Relaxed structures: Fm-3m Mg2Si(110) on I-42d CuGaS2(110)

4 cells of Mg2Si(110) on 3 of CuGaS2(110), with [001] along [1-11]; the film is strained by +2.8% and +1.3% in the plane and −0.9% along its normal. The learned potential PET-MAD placed the film on the substrate, for up to three pairs of terminations. DFT then relaxed up to 6 Å on each side of the interface, with the rest of the substrate held and the rest of the film rigid, and the same atoms of each slab alone.

The interface (36 Cu, 36 Ga, 80 Mg, 72 S and 40 Si atoms), relaxed in r2SCAN+rVV10:
264
Lattice="6.4373 0 0 0.2435 18.2918 0 0 0 56" pbc="T T F"
S 3.248 2.337 6.593
S 1.183 8.434 6.593
S 5.556 14.531 6.593
S 5.389 5.406 6.917
S 3.324 11.504 6.917
S 1.26 17.601 6.917
Ga 2.929 0.373 7.438
Cu 5.068 3.237 7.446
Ga 0.864 6.47 7.438
Cu 3.003 9.334 7.446
Ga 5.237 12.568 7.438
Cu 0.939 15.431 7.446
Cu 2.353 2.87 8.614
Cu 0.289 8.968 8.614
Cu 4.661 15.065 8.614
S 0.088 2.283 8.825
S 2.195 5.25 8.792
Ga 4.312 6.092 8.79
S 4.461 8.38 8.825
S 6.568 11.347 8.792
Ga 2.247 12.189 8.79
S 2.397 14.477 8.825
S 4.503 17.445 8.792
Ga 6.62 18.287 8.79
S 3.263 2.287 10.658
Ga 5.424 3.061 10.669
S 5.42 5.346 10.676
Cu 1.143 6.093 10.654
S 1.199 8.384 10.658
Ga 3.359 9.158 10.669
S 3.355 11.443 10.676
Cu 5.516 12.19 10.654
S 5.572 14.482 10.658
Ga 1.295 15.255 10.669
S 1.29 17.541 10.676
Cu 3.451 18.287 10.654
Cu 0 0 12.545
S 6.467 2.285 12.546
Ga 2.186 3.049 12.545
S 2.218 5.337 12.543
Cu 4.373 6.097 12.545
S 4.402 8.382 12.546
Ga 0.122 9.146 12.545
S 0.153 11.434 12.543
Cu 2.308 12.194 12.545
S 2.337 14.48 12.546
Ga 4.495 15.243 12.545
S 4.526 17.531 12.543
Ga 3.219 0 14.42
S 3.25 2.288 14.422
Cu 5.405 3.049 14.42
S 5.434 5.334 14.419
Ga 1.154 6.097 14.42
S 1.185 8.385 14.422
Cu 3.34 9.146 14.42
S 3.37 11.431 14.419
Ga 5.527 12.194 14.42
S 5.558 14.482 14.422
Cu 1.276 15.243 14.42
S 1.305 17.528 14.419
Ga 0 0 16.296
S 0.031 2.288 16.294
Cu 2.186 3.049 16.296
S 2.216 5.334 16.298
Ga 4.373 6.097 16.296
S 4.404 8.385 16.294
Cu 0.122 9.146 16.296
S 6.588 11.431 16.298
Ga 2.308 12.194 16.296
S 2.34 14.482 16.294
Cu 4.495 15.243 16.296
S 4.524 17.528 16.298
Cu 3.219 0 18.172
S 3.248 2.285 18.17
Ga 5.405 3.049 18.172
S 5.436 5.337 18.174
Cu 1.154 6.097 18.172
S 1.183 8.382 18.17
Ga 3.34 9.146 18.172
S 3.372 11.434 18.174
Cu 5.527 12.194 18.172
S 5.556 14.48 18.17
Ga 1.276 15.243 18.172
S 1.307 17.531 18.174
Cu 0 0 20.048
S 6.467 2.285 20.049
Ga 2.186 3.049 20.048
S 2.218 5.337 20.046
Cu 4.373 6.097 20.048
S 4.402 8.382 20.049
Ga 0.122 9.146 20.048
S 0.153 11.434 20.046
Cu 2.308 12.194 20.048
S 2.337 14.48 20.049
Ga 4.495 15.243 20.048
S 4.526 17.531 20.046
Ga 3.219 0 21.924
S 3.25 2.288 21.925
Cu 5.405 3.049 21.924
S 5.434 5.334 21.922
Ga 1.154 6.097 21.924
S 1.185 8.385 21.925
Cu 3.34 9.146 21.924
S 3.37 11.431 21.922
Ga 5.527 12.194 21.924
S 5.558 14.482 21.925
Cu 1.276 15.243 21.924
S 1.305 17.528 21.922
Ga 6.437 0.083 23.745
Cu 4.428 15.273 23.744
S 0.048 2.339 23.809
S 2.185 5.306 23.796
Ga 4.336 6.071 23.8
S 4.393 8.368 23.814
Cu 6.533 9.139 23.785
S 0.188 11.411 23.788
Ga 2.34 12.173 23.801
S 2.293 14.464 23.78
S 4.54 17.55 23.829
Cu 2.252 3.015 23.886
Ga 1.073 15.303 25.516
S 1.407 17.541 25.548
Cu 1.07 6.144 25.581
S 1.143 8.413 25.65
S 5.423 14.361 25.593
Ga 5.318 2.983 25.689
S 5.356 5.304 25.693
Ga 3.275 9.08 25.686
S 3.497 11.407 25.66
Cu 3.363 0.068 25.802
S 3.186 2.345 25.84
Cu 5.754 12.076 25.803
Cu 1.95 12.428 26.886
Cu 6.32 18.238 26.96
S 1.973 14.608 27.47
S 6.299 2.052 27.581
Cu 4.173 5.829 27.585
S 4.417 8.278 27.559
Ga 4.336 14.702 27.575
S 1.771 5.569 27.662
S 0.314 11.181 27.687
S 4.561 17.168 27.66
Ga 0.527 8.762 27.951
Ga 2.8 3.53 28.19
Mg 1.681 1.473 29.219
Mg 6.385 6.322 29.218
Mg 2.297 11.444 29.408
Si 3.866 9.31 29.512
Mg 4.987 2.254 29.628
Si 4.386 4.79 29.705
Mg 2.773 6.867 29.659
Mg 5.514 11.37 29.735
Si 4.186 13.642 29.744
Mg 2.43 15.788 29.729
Si 3.964 18.063 29.672
Mg 5.517 15.904 29.96
Mg 5.661 8.818 31.535
Mg 2.537 4.402 31.606
Si 0.749 2.097 31.7
Mg 5.814 4.468 31.824
Si 0.932 6.7 31.765
Mg 2.377 8.98 31.794
Si 0.916 11.283 31.761
Mg 2.486 13.543 31.845
Mg 5.77 18.226 31.789
Mg 5.829 13.548 31.886
Si 0.891 15.857 31.851
Mg 2.421 18.111 31.915
Mg 2.383 2.174 33.94
Mg 2.507 6.679 33.948
Mg 5.705 6.72 33.946
Si 4.115 8.986 33.923
Mg 5.601 2.139 33.97
Si 4.05 4.398 33.963
Mg 2.527 11.248 33.98
Mg 5.733 11.198 33.951
Si 4.136 13.547 33.992
Mg 2.589 15.837 34.018
Mg 5.72 15.857 34.02
Si 4.182 18.139 33.973
Si 0.782 2.122 36.184
Mg 2.414 4.409 36.184
Mg 5.645 4.411 36.185
Si 0.843 6.695 36.184
Mg 2.475 8.982 36.184
Mg 5.706 8.984 36.185
Si 0.904 11.268 36.184
Mg 2.536 13.555 36.184
Mg 5.767 13.557 36.185
Si 0.965 15.841 36.184
Mg 2.597 18.127 36.184
Mg 5.828 18.13 36.185
Mg 2.396 2.124 38.401
Mg 5.603 2.122 38.4
Si 4.031 4.409 38.401
Mg 2.457 6.697 38.401
Mg 5.663 6.695 38.4
Si 4.092 8.982 38.401
Mg 2.518 11.27 38.401
Mg 5.724 11.268 38.4
Si 4.153 13.555 38.401
Mg 2.578 15.843 38.401
Mg 5.785 15.841 38.4
Si 4.214 18.127 38.401
Si 0.782 2.122 40.617
Mg 2.414 4.409 40.616
Mg 5.645 4.411 40.617
Si 0.843 6.695 40.617
Mg 2.475 8.982 40.616
Mg 5.706 8.984 40.617
Si 0.904 11.268 40.617
Mg 2.536 13.555 40.616
Mg 5.767 13.557 40.617
Si 0.965 15.841 40.617
Mg 2.597 18.127 40.616
Mg 5.828 18.13 40.617
Mg 2.396 2.124 42.833
Mg 5.603 2.122 42.832
Si 4.031 4.409 42.833
Mg 2.457 6.697 42.833
Mg 5.663 6.695 42.832
Si 4.092 8.982 42.833
Mg 2.518 11.27 42.833
Mg 5.724 11.268 42.832
Si 4.153 13.555 42.833
Mg 2.578 15.843 42.833
Mg 5.785 15.841 42.832
Si 4.214 18.127 42.833
Si 0.782 2.122 45.049
Mg 2.414 4.409 45.048
Mg 5.645 4.411 45.049
Si 0.843 6.695 45.049
Mg 2.475 8.982 45.048
Mg 5.706 8.984 45.049
Si 0.904 11.268 45.049
Mg 2.536 13.555 45.048
Mg 5.767 13.557 45.049
Si 0.965 15.841 45.049
Mg 2.597 18.127 45.048
Mg 5.828 18.13 45.049
Mg 2.372 2.123 47.278
Mg 5.625 2.123 47.276
Si 4.03 4.41 47.307
Mg 2.433 6.695 47.278
Mg 5.685 6.696 47.276
Si 4.091 8.983 47.307
Mg 2.494 11.268 47.278
Mg 5.746 11.269 47.276
Si 4.152 13.556 47.307
Mg 2.555 15.841 47.278
Mg 5.807 15.842 47.276
Si 4.213 18.129 47.307
Mg 2.262 4.4 49.361
Mg 5.788 4.415 49.363
Mg 2.323 8.973 49.361
Mg 5.849 8.988 49.363
Mg 2.384 13.546 49.361
Mg 5.909 13.561 49.363
Mg 2.444 18.119 49.361
Mg 5.97 18.134 49.363
Si 0.776 2.119 49.482
Si 0.837 6.692 49.482
Si 0.898 11.265 49.482
Si 0.959 15.838 49.482

The strained slab of Fm-3m Mg2Si(110) alone (80 Mg and 40 Si atoms), relaxed in r2SCAN+rVV10:
120
Lattice="6.4373 0 0 0.2435 18.2918 0 0 0 33.6" pbc="T T F"
Si 3.998 4.372 6.838
Si 4.058 8.944 6.838
Si 4.119 13.517 6.841
Si 4.179 18.087 6.839
Mg 2.511 2.093 6.964
Mg 5.42 2.077 6.965
Mg 2.572 6.668 6.964
Mg 5.482 6.652 6.964
Mg 2.632 11.241 6.963
Mg 5.542 11.224 6.965
Mg 2.693 15.811 6.965
Mg 5.603 15.797 6.967
Si 0.75 2.088 9.015
Mg 2.41 4.375 9.049
Mg 5.589 4.373 9.047
Si 0.811 6.661 9.015
Mg 2.471 8.948 9.049
Mg 5.651 8.946 9.047
Si 0.872 11.234 9.016
Mg 2.53 13.52 9.05
Mg 5.711 13.519 9.047
Si 0.933 15.807 9.016
Mg 2.589 18.093 9.048
Mg 5.768 18.092 9.049
Mg 2.381 2.09 11.262
Mg 5.56 2.086 11.261
Si 4.001 4.374 11.292
Mg 2.441 6.664 11.263
Mg 5.619 6.658 11.262
Si 4.062 8.947 11.292
Mg 2.502 11.236 11.262
Mg 5.681 11.231 11.262
Si 4.123 13.52 11.293
Mg 2.562 15.809 11.262
Mg 5.741 15.804 11.263
Si 4.184 18.093 11.291
Si 0.752 2.087 13.464
Mg 2.384 4.374 13.464
Mg 5.615 4.376 13.465
Si 0.813 6.66 13.464
Mg 2.445 8.947 13.464
Mg 5.676 8.949 13.465
Si 0.874 11.233 13.464
Mg 2.506 13.52 13.464
Mg 5.737 13.522 13.465
Si 0.934 15.806 13.464
Mg 2.567 18.093 13.464
Mg 5.798 18.095 13.465
Mg 2.366 2.09 15.681
Mg 5.572 2.087 15.68
Si 4.001 4.374 15.681
Mg 2.427 6.662 15.681
Mg 5.633 6.66 15.68
Si 4.062 8.947 15.681
Mg 2.487 11.235 15.681
Mg 5.694 11.233 15.68
Si 4.123 13.52 15.681
Mg 2.548 15.808 15.681
Mg 5.755 15.806 15.68
Si 4.184 18.093 15.681
Si 0.752 2.087 17.897
Mg 2.384 4.374 17.896
Mg 5.615 4.376 17.897
Si 0.813 6.66 17.897
Mg 2.445 8.947 17.896
Mg 5.676 8.949 17.897
Si 0.874 11.233 17.897
Mg 2.506 13.52 17.896
Mg 5.737 13.522 17.897
Si 0.934 15.806 17.897
Mg 2.567 18.093 17.896
Mg 5.798 18.095 17.897
Mg 2.366 2.09 20.113
Mg 5.572 2.087 20.112
Si 4.001 4.374 20.113
Mg 2.427 6.662 20.113
Mg 5.633 6.66 20.112
Si 4.062 8.947 20.113
Mg 2.487 11.235 20.113
Mg 5.694 11.233 20.112
Si 4.123 13.52 20.113
Mg 2.548 15.808 20.113
Mg 5.755 15.806 20.112
Si 4.184 18.093 20.113
Si 0.752 2.087 22.329
Mg 2.384 4.374 22.328
Mg 5.615 4.376 22.329
Si 0.813 6.66 22.329
Mg 2.445 8.947 22.328
Mg 5.676 8.949 22.329
Si 0.874 11.233 22.329
Mg 2.506 13.52 22.328
Mg 5.737 13.522 22.329
Si 0.934 15.806 22.329
Mg 2.567 18.093 22.328
Mg 5.798 18.095 22.329
Mg 2.342 2.088 24.558
Mg 5.594 2.088 24.556
Si 4 4.375 24.587
Mg 2.403 6.661 24.558
Mg 5.655 6.661 24.556
Si 4.061 8.948 24.587
Mg 2.464 11.234 24.558
Mg 5.716 11.234 24.556
Si 4.121 13.521 24.587
Mg 2.525 15.807 24.558
Mg 5.777 15.807 24.556
Si 4.182 18.094 24.587
Mg 2.232 4.365 26.641
Mg 5.758 4.381 26.643
Mg 2.293 8.938 26.641
Mg 5.818 8.954 26.643
Mg 2.353 13.511 26.641
Mg 5.879 13.527 26.643
Mg 2.414 18.084 26.641
Mg 5.94 18.099 26.643
Si 0.746 2.084 26.762
Si 0.807 6.657 26.762
Si 0.868 11.23 26.762
Si 0.929 15.803 26.762
